Relaxed point defects in Ag2SnBeS4 (I-4)

Each is one defect in a periodic cell, named by the atoms that it adds and removes. Nearby atoms may have rearranged, and its site needn't be the most stable one. Unless it was free, the lattice is the bulk crystal's, which may come from another functional.

S in place of one Be atom (Ag12Be5S25Sn6, charge -4), loosely relaxed in r2SCAN+rVV10:
48
Lattice="-8.5681 2.856 -5.126 -2.856 8.5681 5.126 2.856 8.5681 -5.126" pbc="T T T"
Ag -5.497 8.537 -7.597
S -7.185 6.885 -6.59
S -4.169 10.446 -6.505
S -7.132 12.777 -6.509
Sn -5.072 5.614 -5.489
Ag -3.104 8.604 -5.187
Sn -0.078 11.378 -5.057
Ag -8.523 14.415 -5.099
Ag -8.429 3.024 -5.027
Sn -5.707 11.619 -4.821
S -6.588 9.432 -4.245
S -6.766 15.812 -3.91
S -6.671 4.313 -3.826
S -1.168 9.737 -3.678
S -1.203 4.456 -3.594
S 1.348 7.367 -3.596
Ag -8.907 10.444 -3.643
S -4.188 12.999 -3.615
S -4.364 7.23 -3.486
S -7.5 12.558 -3.143
Be -5.717 2.94 -2.591
Ag -8.318 5.714 -2.618
Be -5.628 8.581 -2.629
Ag -2.755 11.29 -2.561
Be -0.189 14.332 -2.543
Be 0.162 8.671 -2.447
Ag -2.862 17.168 -2.414
Ag -2.753 5.893 -2.214
S -10.308 9.917 -1.611
S -7.058 7.576 -1.473
S -1.297 1.76 -1.365
S -4.364 4.086 -1.358
S -4.521 9.871 -1.375
S -7.424 11.52 -1.359
S -1.409 13.199 -1.307
S -4.459 15.57 -1.344
S -1.138 7.55 -1.122
Ag -5.894 5.802 -0.16
Ag -0.192 5.227 -0.058
Sn -8.606 8.892 -0.134
Sn -2.993 8.69 0.008
Ag -5.546 11.821 0.14
Sn -2.872 14.572 0.061
S -4.178 7.03 1.312
S -1.923 10.371 1.287
S -7.305 10.203 1.475
S -1.823 4.346 1.567
Be -2.904 11.619 2.579

S in place of one Be atom (Ag12Be5S25Sn6, charge +1, atomic moments summing to 0.7 μB), loosely relaxed in r2SCAN+rVV10:
48
Lattice="-8.5681 2.856 -5.126 -2.856 8.5681 5.126 2.856 8.5681 -5.126" pbc="T T T"
Ag -5.672 8.791 -7.578
Be -2.868 11.489 -7.637
Ag -5.758 14.368 -7.574
S -7.099 6.885 -6.599
S -7.272 12.637 -6.49
S -4.002 10.231 -6.383
Sn -5.797 11.26 -5.204
Sn -5.757 5.641 -5.051
Ag -2.77 8.354 -5.083
Ag -3.044 14.219 -5.004
S -7.091 15.906 -3.888
S -1.171 9.854 -3.758
S -4.502 7.197 -3.719
S 1.256 7.337 -3.679
S -6.947 9.754 -3.745
S -6.997 4.169 -3.624
S -4.648 12.778 -3.551
Ag -8.662 11.363 -2.817
Be -5.716 8.505 -2.567
Be 0.023 8.598 -2.574
S -6.167 13.783 -2.557
Ag -2.82 5.674 -2.528
Ag -2.7 11.362 -2.454
S -4.363 9.723 -1.48
S -10.225 9.9 -1.526
S -1.323 13.162 -1.477
S -4.2 15.682 -1.511
S -1.226 1.789 -1.415
S -1.232 7.351 -1.427
S -4.463 4.136 -1.328
S -7.025 7.425 -1.328
S -7.109 12.514 -1.121
Ag 0.017 5.576 -0.086
Sn -2.806 8.533 -0.051
Sn -8.646 8.753 -0.105
Ag 0.01 11.548 -0.062
Ag -0.025 0.064 -0.006
Sn -2.854 2.892 -0.006
Sn -2.8 14.43 -0.045
Ag -5.415 11.126 0.301
S -4.088 7.021 1.308
S -1.643 10.185 1.294
S -1.662 4.443 1.403
S -7.431 10.191 1.433
S -3.958 12.827 1.377
Ag -5.551 8.774 2.449
Be -2.89 5.766 2.486
Be -2.78 11.496 2.509

S in place of one Be atom (Ag12Be5S25Sn6, charge -1, atomic moments summing to 0.7 μB), loosely relaxed in r2SCAN+rVV10:
48
Lattice="-8.5681 2.856 -5.126 -2.856 8.5681 5.126 2.856 8.5681 -5.126" pbc="T T T"
Ag -5.728 11.45 -10.169
Ag -5.721 8.437 -7.721
Be -2.956 11.379 -7.642
Ag -5.865 14.387 -7.512
S -7.337 6.925 -6.453
S -4.248 10.132 -6.53
S -7.374 12.641 -6.47
Ag -2.896 8.438 -5.186
Sn -5.792 11.399 -5.12
Ag -8.519 14.473 -5.069
Sn -5.831 17.172 -5.054
Sn -5.87 5.668 -4.982
S -3.568 12.715 -4.295
S -1.16 9.766 -3.814
S -4.615 7.297 -3.676
S -7.015 9.848 -3.709
S 1.232 7.247 -3.618
S -6.836 15.577 -3.639
S -7.072 4.184 -3.499
S -5.36 13.041 -3.313
Ag -2.853 5.782 -2.616
Be -5.782 8.627 -2.557
Be 0.017 8.564 -2.563
Ag -2.603 11.277 -2.411
Ag -8.581 11.473 -2.434
Ag -2.976 17.199 -2.372
S -4.343 4.002 -1.506
S -1.261 1.667 -1.399
S -1.344 7.431 -1.408
S -7.088 7.471 -1.372
S -10.18 9.821 -1.397
S -4.45 9.855 -1.395
S -1.309 13.171 -1.372
S -4.413 15.411 -1.437
S -7.189 13.133 -1.223
Ag -5.326 6.079 -0.336
Sn -2.842 2.846 -0.015
Ag -0.101 5.733 -0.007
Sn -2.839 8.697 0.012
Ag -5.778 11.494 0.037
Sn -2.889 14.386 0.017
S -1.74 4.45 1.417
S -7.441 10.161 1.427
S -1.612 10.219 1.41
S -4.039 12.752 1.4
S -4.038 7.183 1.457
Be -2.908 5.783 2.567
Be -2.855 11.471 2.565

S in place of one Be atom (Ag12Be5S25Sn6, charge -3, atomic moments summing to 0.7 μB), loosely relaxed in r2SCAN+rVV10:
48
Lattice="-8.5681 2.856 -5.126 -2.856 8.5681 5.126 2.856 8.5681 -5.126" pbc="T T T"
Ag -5.648 8.5 -7.666
S -4.142 10.304 -6.568
S -7.172 12.761 -6.551
S -7.186 6.848 -6.502
Sn -5.097 5.682 -5.35
Ag -2.992 8.557 -5.135
Sn -0.046 11.409 -5.102
Sn -5.639 11.555 -5.064
Ag -8.529 14.397 -5.087
Ag -8.472 3.036 -4.994
S -6.679 9.584 -4.146
S -6.816 15.766 -3.853
S -6.718 4.302 -3.779
S -4.259 12.995 -3.768
S -1.183 9.809 -3.704
S 1.292 7.351 -3.633
Ag -8.892 10.625 -3.483
S -4.404 7.35 -3.436
S -7.089 12.896 -2.915
Ag -8.383 5.778 -2.68
Be -5.742 2.912 -2.602
Be -5.646 8.691 -2.557
Ag -2.8 11.372 -2.568
Be -0.171 14.326 -2.558
Be 0.104 8.658 -2.498
Ag -2.772 5.811 -2.425
Ag -2.919 17.116 -2.388
S -7.077 7.606 -1.472
S -10.331 9.904 -1.535
S -1.306 1.71 -1.401
S -4.387 4.075 -1.392
S -7.439 11.628 -1.4
S -4.497 15.459 -1.368
S -4.494 9.948 -1.31
S -1.39 13.163 -1.347
S -1.191 7.502 -1.237
Ag -5.829 5.835 -0.2
Ag -0.146 5.393 -0.056
Sn -8.672 8.798 -0.094
Sn -2.955 8.659 -0.021
Sn -2.88 14.501 0.03
Ag -5.638 11.682 0.294
S -4.164 7.044 1.319
S -1.725 10.184 1.367
S -1.788 4.394 1.508
S -7.359 10.147 1.462
S -3.969 12.891 1.509
Be -2.796 11.51 2.608

S in place of one Sn atom (Ag12Be6S25Sn5, charge +2), loosely relaxed in r2SCAN+rVV10:
48
Lattice="-8.5681 2.856 -5.126 -2.856 8.5681 5.126 2.856 8.5681 -5.126" pbc="T T T"
Ag -5.715 11.459 -10.189
Ag -5.604 8.543 -7.577
Ag -5.77 14.173 -7.57
S -4.053 10.133 -6.634
S -7.279 6.93 -6.534
S -7.136 12.488 -6.197
Ag -2.724 8.651 -5.234
Ag -2.961 14.273 -5.176
Sn -5.746 5.735 -5.09
Ag -8.498 8.619 -5.063
Ag -8.573 14.326 -5.099
S -5.791 11.517 -5.012
S -4.469 7.335 -3.797
S -6.855 10.123 -3.785
S -4.696 12.934 -3.821
S -6.913 15.612 -3.754
S -6.909 4.16 -3.669
S 1.238 7.212 -3.695
S -1.122 9.873 -3.642
Ag -2.923 11.512 -2.677
Be -5.676 2.836 -2.572
Ag -2.939 5.697 -2.558
Be -0.079 8.392 -2.619
Be -5.617 8.62 -2.619
Ag -8.675 11.376 -2.577
Ag -2.855 17.086 -2.584
Be -5.836 14.271 -2.532
S -7.013 7.453 -1.53
S -1.318 13.045 -1.455
S -1.29 1.625 -1.431
S -1.323 7.318 -1.381
S -10.181 9.779 -1.396
S -4.394 9.833 -1.442
S -7.096 13.061 -1.404
S -4.404 15.411 -1.447
S -4.424 4.027 -1.346
Sn -8.545 8.611 -0.051
Sn -2.795 2.843 0.004
Sn -2.886 8.57 -0.018
Ag -5.711 11.451 -0.024
Sn -2.844 14.235 0.006
S -4.08 6.965 1.346
S -1.585 4.378 1.443
S -7.323 10.127 1.386
S -1.669 10.132 1.369
S -4.078 12.727 1.422
Be -2.852 5.688 2.522
Be -2.872 11.424 2.552

S in place of one Sn atom (Ag12Be6S25Sn5, charge +1, atomic moments summing to 0.7 μB), loosely relaxed in r2SCAN+rVV10:
48
Lattice="-8.5681 2.856 -5.126 -2.856 8.5681 5.126 2.856 8.5681 -5.126" pbc="T T T"
Ag -5.699 11.481 -10.182
Ag -5.659 8.537 -7.619
Ag -5.771 14.152 -7.562
S -3.99 10.065 -6.699
S -7.296 6.926 -6.51
S -7.176 12.484 -6.212
Ag -2.667 8.643 -5.209
Ag -2.982 14.256 -5.174
Sn -5.735 5.741 -5.096
Ag -8.51 8.623 -5.041
S -5.816 11.466 -5.019
S -4.478 7.355 -3.803
S -4.722 12.912 -3.823
S -6.906 15.603 -3.771
S -6.872 4.16 -3.667
S 1.228 7.235 -3.707
S -6.906 10.103 -3.737
S -1.104 9.875 -3.61
Ag -2.925 11.525 -2.702
Be -5.64 2.784 -2.603
Ag -2.96 5.718 -2.554
Be -0.022 8.427 -2.552
Be -5.643 8.634 -2.626
Be -5.822 14.272 -2.562
Ag -8.698 11.435 -2.524
S -7.019 7.442 -1.532
S -1.33 13.049 -1.454
S -4.392 15.397 -1.469
S -1.299 1.631 -1.413
S -4.419 4.013 -1.353
S -1.32 7.32 -1.376
S -10.19 9.764 -1.38
S -4.381 9.814 -1.449
S -7.082 13.084 -1.405
Ag -5.654 11.495 -0.056
Sn -2.806 2.842 0.019
Sn -8.546 8.601 -0.047
Sn -2.888 8.565 -0.013
Ag -0.032 11.474 0.026
Sn -2.848 14.258 0.004
S -4.079 6.948 1.337
S -7.278 10.133 1.316
S -1.703 10.143 1.378
S -4.074 12.754 1.435
S -1.59 4.37 1.459
Be -2.856 5.687 2.533
Ag -5.703 8.539 2.534
Be -2.887 11.432 2.57

Ag in place of one S atom (Ag13Be6S23Sn6, charge +1), loosely relaxed in r2SCAN+rVV10:
48
Lattice="-8.5681 2.856 -5.126 -2.856 8.5681 5.126 2.856 8.5681 -5.126" pbc="T T T"
Ag -5.722 8.446 -7.651
Be -2.478 11.093 -7.395
Ag -5.927 14.503 -7.422
S -4.252 10.354 -6.7
S -7.222 12.596 -6.604
S -7.241 6.863 -6.511
Ag -8.497 8.606 -5.245
Ag -2.965 8.566 -5.153
Ag -8.526 14.277 -5.195
Ag -2.85 14.27 -5.097
Sn -5.691 17.127 -5.099
Sn -5.725 11.472 -5.044
Sn -5.967 5.484 -4.926
S -4.617 7.255 -3.82
S -1.194 9.849 -3.81
S 1.223 7.221 -3.692
S -6.921 9.876 -3.737
S -4.513 13.017 -3.675
S -6.905 15.569 -3.731
Ag -7.269 3.745 -3.309
Ag -2.907 5.79 -2.717
Be -0.021 8.545 -2.627
Be -5.687 8.564 -2.616
Ag -2.811 11.418 -2.566
Ag -8.516 11.507 -2.546
Be -5.756 14.299 -2.493
S -1.302 7.381 -1.463
S -1.268 1.745 -1.423
S -4.367 4.059 -1.395
S -6.983 7.376 -1.405
S -10.056 9.808 -1.404
S -4.412 9.773 -1.445
S -1.271 13.12 -1.436
S -4.4 15.52 -1.41
S -7.076 13.156 -1.326
Ag -0.317 16.955 -0.296
Ag -5.646 11.516 -0.112
Sn -2.79 2.899 0.047
Sn -2.83 8.606 -0.049
Sn -2.861 14.271 -0.019
S -1.621 4.527 1.356
S -4.018 7.033 1.358
S -7.25 10.118 1.36
S -1.63 10.15 1.36
S -4.05 12.745 1.399
Be -2.836 5.772 2.55
Be -2.796 11.482 2.523
Ag -5.611 8.56 2.605

Ag in place of one S atom (Ag13Be6S23Sn6, charge -1), loosely relaxed in r2SCAN+rVV10:
48
Lattice="-8.5681 2.856 -5.126 -2.856 8.5681 5.126 2.856 8.5681 -5.126" pbc="T T T"
Ag -5.634 8.47 -7.823
Be -2.714 11.022 -7.401
Ag -6.088 14.539 -7.074
S -7.261 6.962 -6.725
S -7.077 12.397 -6.596
S -4.142 9.97 -6.457
Ag -8.463 14.186 -5.308
Sn -6.106 5.504 -5.095
Sn -5.583 11.302 -5.012
Ag -2.709 8.401 -4.854
Ag -2.734 14.241 -4.909
S -4.703 7.246 -3.906
S 1.235 7.208 -3.758
S -0.982 9.876 -3.796
S -6.837 15.514 -3.826
S -6.95 9.846 -3.697
S -4.46 12.917 -3.618
Ag -7.393 4.046 -3.184
Ag -3.091 5.583 -2.767
Be -0.032 8.472 -2.655
Be -5.702 8.513 -2.622
Ag -2.648 11.333 -2.641
Ag -8.555 11.495 -2.564
Be -5.719 14.259 -2.53
S -5.203 4.323 -1.881
S -1.352 7.265 -1.527
S -4.397 9.754 -1.473
S -4.359 15.496 -1.463
S -1.267 1.872 -1.431
S -1.198 13.139 -1.448
S -7.082 13.18 -1.388
S -6.915 7.377 -1.297
S -10.078 9.945 -1.222
Ag -5.746 11.46 -0.153
Ag -0.261 0.116 -0.142
Sn -2.921 3.35 -0.073
Ag 0.055 5.68 -0.113
Sn -2.812 8.561 -0.107
Sn -2.836 14.25 -0.073
Sn -8.491 8.613 0.026
S -1.609 10.154 1.256
S -4.096 12.724 1.299
S -3.948 7.068 1.426
S -7.274 10.124 1.445
S -1.422 4.622 1.598
Be -2.84 11.462 2.453
Be -2.685 5.85 2.624
Ag -5.55 8.639 2.724

Ag in place of one Sn atom (Ag13Be6S24Sn5, charge -3), relaxed in r2SCAN+rVV10:
48
Lattice="-8.5681 2.856 -5.126 -2.856 8.5681 5.126 2.856 8.5681 -5.126" pbc="T T T"
Ag -5.725 11.42 -10.197
Ag -5.716 8.608 -7.652
Ag -5.731 14.161 -7.625
S -4.138 10.271 -6.746
S -7.351 12.608 -6.615
S -7.294 6.933 -6.545
Sn -5.71 5.731 -5.157
Ag -3.085 8.713 -5.205
Sn -0.057 11.436 -5.097
Ag -5.663 11.453 -5.138
Ag -8.515 14.166 -5.137
Sn -5.694 17.087 -5.149
Ag -8.505 8.626 -5.023
Ag -2.874 14.17 -4.992
S -6.842 4.141 -3.773
S -1.315 9.862 -3.793
S -4.534 7.254 -3.711
S 1.132 7.298 -3.713
S -6.89 15.569 -3.732
S -6.869 9.804 -3.649
S -4.497 13.012 -3.581
Be -5.657 2.736 -2.655
Be -5.83 8.505 -2.557
Be -0.056 8.681 -2.579
Ag -8.463 11.395 -2.645
Ag -2.902 11.438 -2.556
Be -5.597 14.328 -2.575
Ag -2.863 5.733 -2.532
Be 0.012 14.261 -2.532
Ag -2.863 17.11 -2.546
S -7.007 13.163 -1.455
S -1.32 1.683 -1.377
S -4.411 4.035 -1.45
S -7.008 7.239 -1.357
S -1.297 7.373 -1.401
S -4.418 9.675 -1.397
S -10.123 9.766 -1.384
S -1.259 13.082 -1.341
S -4.46 15.578 -1.294
Ag -5.642 11.506 -0.139
Sn -2.844 8.552 0.016
Sn -2.853 14.319 -0.027
S -7.247 10.115 1.255
S -1.672 4.422 1.393
S -4.035 6.988 1.43
S -4.047 12.736 1.383
S -1.678 10.114 1.455
Be -2.874 11.436 2.566

Ag in place of one Sn atom (Ag13Be6S24Sn5, charge -2, atomic moments summing to 0.8 μB), relaxed in r2SCAN+rVV10:
48
Lattice="-8.5681 2.856 -5.126 -2.856 8.5681 5.126 2.856 8.5681 -5.126" pbc="T T T"
Ag -5.716 11.433 -10.199
Ag -5.649 8.563 -7.674
Ag -5.785 14.176 -7.618
S -4.176 10.31 -6.731
S -7.33 12.544 -6.58
S -7.288 6.941 -6.546
Ag -3.053 8.754 -5.233
Ag -8.487 14.2 -5.177
Sn -5.707 5.748 -5.15
Sn -0.037 11.426 -5.118
Ag -5.671 11.452 -5.081
Ag -8.527 8.606 -5.026
Ag -2.881 14.194 -5.038
S -6.858 4.171 -3.758
S -1.272 9.851 -3.77
S -4.526 7.296 -3.733
S 1.172 7.265 -3.707
S -6.865 15.544 -3.735
S -6.927 9.842 -3.645
S -4.475 13.019 -3.598
Be -5.671 2.77 -2.658
Be -5.81 8.546 -2.576
Be -0.04 8.608 -2.575
Ag -8.523 11.407 -2.596
Ag -2.895 11.424 -2.587
Ag -2.857 17.107 -2.556
Ag -2.894 5.737 -2.549
Be -5.606 14.307 -2.536
Be 0.003 14.251 -2.537
S -1.306 1.671 -1.391
S -4.413 4.035 -1.441
S -7.006 7.265 -1.391
S -1.308 7.349 -1.402
S -10.144 9.749 -1.372
S -4.415 9.702 -1.4
S -7.012 13.145 -1.435
S -1.286 13.061 -1.362
S -4.451 15.574 -1.293
Ag -5.649 11.492 -0.107
Sn -8.544 8.527 -0.029
Sn -2.844 8.557 0.011
Sn -2.857 14.304 -0.004
S -7.272 10.116 1.283
S -1.668 4.398 1.409
S -4.035 6.984 1.416
S -1.664 10.13 1.427
S -4.057 12.735 1.399
Be -2.864 11.437 2.562

Be in place of one S atom (Ag12Be7S23Sn6, charge +2), relaxed in r2SCAN+rVV10:
48
Lattice="-8.5681 2.856 -5.126 -2.856 8.5681 5.126 2.856 8.5681 -5.126" pbc="T T T"
Ag -5.792 8.469 -7.809
Be -5.856 11.286 -7.795
Be -2.544 11.072 -7.4
S -4.361 10.378 -6.686
S -7.013 12.629 -6.687
S -7.29 6.956 -6.598
Ag -8.019 3.425 -5.032
Sn -6.068 5.564 -4.986
Ag -8.613 14.445 -5.004
Sn -5.716 11.505 -4.86
Ag -2.726 8.242 -4.84
S 1.311 7.531 -3.926
S -4.71 7.288 -3.828
S -1.205 9.956 -3.814
S -7.014 9.899 -3.69
S -6.862 15.578 -3.701
S -4.474 13.089 -3.613
Ag -8.074 5.38 -2.999
Ag -2.927 5.849 -2.782
Be -0.032 8.654 -2.679
Be -5.75 8.561 -2.574
Ag -2.869 11.393 -2.554
Ag -8.611 11.481 -2.385
Be -5.752 14.33 -2.417
S -1.237 1.699 -1.452
S -7.086 7.308 -1.52
S -1.228 7.415 -1.515
S -1.222 13.074 -1.518
S -4.298 15.564 -1.452
S -4.394 4.054 -1.44
S -4.454 9.76 -1.415
S -10.193 9.836 -1.262
S -7.113 13.19 -1.28
Ag -0.029 5.721 -0.061
Sn -2.802 8.595 -0.095
Ag -5.646 11.549 -0.08
Sn -2.752 14.266 -0.122
Sn -2.749 2.941 -0.029
Ag -5.72 5.764 -0.039
Sn -8.562 8.538 -0.039
S -3.96 6.988 1.295
S -1.624 10.137 1.349
S -7.336 10.157 1.318
S -4.003 12.844 1.352
S -1.513 4.365 1.47
Ag -5.577 8.624 2.436
Be -2.76 5.764 2.513
Be -2.833 11.497 2.485

Be in place of one S atom (Ag12Be7S23Sn6, charge -2), loosely relaxed in r2SCAN+rVV10:
48
Lattice="-8.5681 2.856 -5.126 -2.856 8.5681 5.126 2.856 8.5681 -5.126" pbc="T T T"
Ag -5.677 8.571 -7.976
Ag -5.973 13.718 -8.021
Be -3.253 11.101 -7.873
S -7.275 7.058 -6.738
S -4.208 9.985 -6.458
S -7.394 12.462 -6.333
Sn -5.789 5.923 -5.152
Ag -2.442 8.689 -5.139
Sn -5.699 11.313 -5.092
Ag -2.734 14.15 -5.124
Ag -8.004 3.101 -4.524
S -4.344 7.52 -3.894
S -6.812 15.526 -3.854
S 1.164 7.328 -3.826
S -6.916 9.812 -3.659
S -4.46 12.894 -3.735
S -0.988 9.969 -3.637
Be -6.618 4.58 -3.412
Ag -3.006 5.634 -2.763
Be -5.605 8.532 -2.597
Ag -2.817 11.289 -2.576
Be -5.668 14.242 -2.627
Be -0.052 8.475 -2.539
Ag -8.542 11.374 -2.463
S -5.155 4.257 -2.148
S -6.94 7.235 -1.563
S -7.064 13.226 -1.483
S -4.334 15.447 -1.497
S -1.381 7.239 -1.431
S -1.316 13.104 -1.4
S -4.463 9.772 -1.302
S -1.069 1.626 -1.171
S -10.187 9.885 -1.188
Sn -8.475 8.468 -0.184
Sn -2.845 3.203 -0.1
Ag -0.028 5.607 0.036
Sn -2.858 8.514 0
Ag -5.944 11.505 -0.042
Ag -0.083 11.471 0.045
Sn -2.893 14.24 0.034
S -4.052 6.966 1.425
S -7.45 10.011 1.378
S -1.651 10.06 1.41
S -4.101 12.611 1.371
S -1.472 4.442 1.726
Be -2.856 11.358 2.618
Be -2.788 5.762 2.662
Ag -5.598 8.768 2.774

Be in place of one S atom (Ag12Be7S23Sn6, charge +1, atomic moments summing to 0.7 μB), loosely relaxed in r2SCAN+rVV10:
48
Lattice="-8.5681 2.856 -5.126 -2.856 8.5681 5.126 2.856 8.5681 -5.126" pbc="T T T"
Ag -5.928 8.547 -7.968
Be -5.806 11.453 -7.679
Be -2.578 11.072 -7.339
S -7.307 6.959 -6.688
S -4.372 10.39 -6.593
S -7.024 12.717 -6.52
Ag -2.861 14.287 -5.121
Sn -5.752 17.106 -5.134
Sn -6.084 5.598 -5.034
Ag -7.935 3.52 -4.921
Ag -2.697 8.224 -4.825
Sn -5.73 11.5 -4.783
S 1.555 7.762 -3.939
S -4.706 7.27 -3.82
S -1.144 9.951 -3.813
S -7.031 9.871 -3.657
S -6.926 15.596 -3.684
S -4.483 13.091 -3.566
Ag -8.106 5.49 -2.942
Ag -2.86 5.789 -2.867
Be 0.116 8.718 -2.678
Be -5.752 8.535 -2.565
Ag -2.871 11.337 -2.573
Ag -8.643 11.483 -2.36
Be -5.768 14.368 -2.419
S -1.167 7.426 -1.612
S -1.282 13.065 -1.607
S -1.208 1.642 -1.452
S -4.324 15.538 -1.457
S -4.386 4.05 -1.428
S -7.067 7.319 -1.442
S -4.435 9.72 -1.431
S -10.204 9.821 -1.27
S -7.126 13.209 -1.309
Ag -5.83 11.411 -0.16
Sn -2.715 2.918 -0.062
Ag 0.002 5.746 -0.131
Sn -2.742 8.567 -0.138
Ag -0.085 11.645 0.046
Sn -2.762 14.236 -0.008
S -3.916 6.975 1.258
S -1.607 10.127 1.314
S -4.141 12.627 1.261
S -1.486 4.379 1.413
S -7.384 10.115 1.394
Be -2.893 11.462 2.44
Be -2.766 5.72 2.511
Ag -5.56 8.539 2.475

Be in place of one S atom (Ag12Be7S23Sn6, charge -1, atomic moments summing to 0.6 μB), loosely relaxed in r2SCAN+rVV10:
48
Lattice="-8.5681 2.856 -5.126 -2.856 8.5681 5.126 2.856 8.5681 -5.126" pbc="T T T"
Ag -5.714 8.513 -7.986
Ag -5.755 14.04 -7.799
Be -2.884 10.957 -7.626
S -7.295 7.01 -6.724
S -4.202 9.958 -6.498
S -7.259 12.504 -6.459
Sn -5.866 5.744 -5.215
Sn -5.666 11.321 -5.096
Ag -2.683 14.117 -5.088
Ag -2.547 8.625 -5.019
Ag -8.187 3.404 -4.651
S -4.502 7.398 -3.942
S 1.209 7.33 -3.829
S -6.843 15.493 -3.846
S -6.944 9.825 -3.709
S -4.444 12.898 -3.727
S -1.005 9.941 -3.645
Be -6.654 4.479 -3.296
Ag -2.934 5.759 -2.795
Be -5.679 8.506 -2.646
Be -0.012 8.489 -2.57
Ag -2.788 11.313 -2.561
Be -5.683 14.228 -2.612
Ag -8.621 11.335 -2.527
Ag -2.716 17.231 -2.35
S -5.123 4.272 -2.165
S -6.985 7.232 -1.515
S -7.08 13.134 -1.512
S -4.384 15.444 -1.46
S -1.317 7.26 -1.415
S -4.463 9.717 -1.388
S -1.31 13.115 -1.39
S -1.167 1.689 -1.216
S -10.223 9.946 -1.111
Sn -8.547 8.488 -0.144
Ag -5.824 11.481 -0.103
Sn -2.893 3.237 -0.029
Ag -0.051 5.55 0.047
Sn -2.855 8.523 -0.044
Ag -0.05 11.395 -0.034
Sn -2.882 14.264 0.022
S -7.337 9.975 1.347
S -4.051 6.994 1.411
S -1.675 10.087 1.363
S -4.12 12.657 1.364
S -1.535 4.511 1.75
Be -2.894 11.372 2.577
Be -2.815 5.826 2.698

Be in place of one S atom (Ag12Be7S23Sn6, charge -3, atomic moments summing to 0.7 μB), loosely relaxed in r2SCAN+rVV10:
48
Lattice="-8.5681 2.856 -5.126 -2.856 8.5681 5.126 2.856 8.5681 -5.126" pbc="T T T"
Ag -5.725 8.535 -7.974
Be -3.178 11.228 -7.872
Ag -6.028 13.905 -7.736
S -7.235 6.954 -6.679
S -4.246 10.06 -6.554
S -7.461 12.436 -6.321
Ag -2.34 8.83 -5.352
Sn -5.709 5.724 -5.148
Sn -5.721 11.303 -5.115
Ag -8.619 14.385 -5.012
Ag -7.81 3.463 -4.445
S -4.166 7.463 -4.172
S 1.116 7.31 -3.785
S -4.487 12.924 -3.8
S -6.806 15.581 -3.823
S -6.867 9.736 -3.695
S -1.047 9.972 -3.606
Be -6.506 4.924 -3.002
Be -5.492 8.32 -2.863
Ag -3.015 5.64 -2.793
Be -5.733 14.23 -2.667
Ag -2.919 11.307 -2.579
Be -0.117 8.446 -2.532
Ag -8.646 11.207 -2.437
Be -0.028 14.466 -2.357
S -6.721 6.79 -2.104
S -4.947 4.144 -1.931
S -7.044 13.059 -1.562
S -4.332 15.393 -1.53
S -1.413 7.197 -1.399
S -4.523 9.61 -1.407
S -1.355 13.091 -1.382
S -1.02 1.6 -1.086
S -10.392 10.018 -1.032
Sn -8.457 8.475 -0.397
Sn -2.782 3.208 -0.012
Ag -0.02 5.543 0.035
Ag -5.63 5.734 0.013
Sn -2.906 8.497 0
Ag -5.903 11.384 -0.039
Sn -2.926 14.226 0.057
S -7.511 10.042 1.38
S -1.659 10.041 1.379
S -4.11 12.556 1.393
S -4.158 7.061 1.483
S -1.532 4.6 1.821
Be -2.841 11.321 2.647
Ag -5.713 8.937 2.826

Be in place of one Ag atom (Ag11Be7S24Sn6, charge +1), relaxed in r2SCAN+rVV10:
48
Lattice="-8.5681 2.856 -5.126 -2.856 8.5681 5.126 2.856 8.5681 -5.126" pbc="T T T"
Ag -5.772 8.627 -7.689
Be -2.909 11.352 -7.693
S -7.278 6.911 -6.559
S -4.154 10.192 -6.465
S -7.251 12.652 -6.525
Sn -5.782 5.645 -5.165
Sn -5.722 11.435 -5.103
Sn 0.017 11.398 -5.1
Ag -8.544 14.326 -5.12
Sn -5.767 17.2 -5.078
Ag -2.921 8.47 -5.027
S -7.095 3.947 -3.893
S 1.387 7.453 -3.905
S -4.635 7.162 -3.675
S -1.204 9.849 -3.731
S -6.94 9.872 -3.718
S -4.516 13.01 -3.724
S -6.926 15.614 -3.683
Ag -8.517 5.684 -2.6
Ag -2.848 5.704 -2.574
Be -5.773 8.559 -2.562
Be 0.078 8.621 -2.609
Ag -2.883 11.416 -2.572
Be -5.71 14.292 -2.55
Ag -8.596 11.379 -2.519
S -1.233 7.366 -1.496
S -1.281 13.08 -1.454
S -4.393 4.004 -1.438
S -7.12 7.417 -1.403
S -4.429 9.746 -1.422
S -7.009 13.064 -1.394
S -4.397 15.491 -1.371
S -1.115 1.507 -1.238
S -10.323 9.952 -1.233
Ag -5.724 5.715 -0.05
Sn -2.809 8.558 -0.079
Ag -0.011 5.721 -0.005
Ag -5.641 11.456 0.035
Sn -2.779 14.298 -0.03
S -4.056 7.032 1.333
S -1.656 4.437 1.416
S -7.342 10.141 1.423
S -1.62 10.1 1.359
S -3.963 12.745 1.423
Be -2.897 5.778 2.548
Ag -5.668 8.598 2.602
Be -2.792 11.362 2.552
Be -2.865 8.571 5.114

Be in place of one Sn atom (Ag12Be7S24Sn5, charge -2), relaxed in r2SCAN+rVV10:
48
Lattice="-8.5681 2.856 -5.126 -2.856 8.5681 5.126 2.856 8.5681 -5.126" pbc="T T T"
Ag -5.71 11.422 -10.202
Be -2.946 11.4 -7.605
Ag -5.6 8.673 -7.509
Ag -5.806 14.197 -7.486
S -7.277 6.926 -6.529
S -4.266 10.438 -6.368
S -7.132 12.403 -6.378
Ag -2.917 8.686 -5.217
Ag -8.445 14.165 -5.213
Sn -5.712 5.706 -5.141
Be -5.699 11.423 -5.14
Sn -0.004 11.432 -5.097
Ag -2.997 14.204 -5.053
Ag -8.47 8.685 -5.002
S -6.68 9.991 -3.896
S -4.725 12.856 -3.887
S -6.916 4.191 -3.698
S 1.198 7.229 -3.699
S -4.502 7.264 -3.742
S -1.164 9.855 -3.694
S -6.938 15.603 -3.717
Ag -8.454 11.312 -2.755
Be -5.737 8.644 -2.668
Ag -2.955 11.517 -2.74
Be -5.702 14.196 -2.673
Ag -2.859 5.711 -2.557
Be -0.003 14.264 -2.571
Ag -2.888 17.109 -2.553
Be 0.082 8.598 -2.48
S -1.309 1.659 -1.404
S -4.405 4.06 -1.39
S -7.009 7.414 -1.443
S -1.304 7.365 -1.4
S -10.13 9.791 -1.431
S -4.4 9.776 -1.426
S -1.289 13.043 -1.412
S -7.045 13.068 -1.443
S -4.457 15.432 -1.405
Sn -8.581 8.562 -0.016
Sn -2.868 8.57 -0.012
Ag -5.752 11.41 -0.005
Sn -2.845 14.277 -0.022
S -1.62 4.423 1.405
S -4.075 6.975 1.371
S -7.424 10.129 1.428
S -1.656 10.113 1.404
S -4.049 12.706 1.382
Be -2.846 11.42 2.558
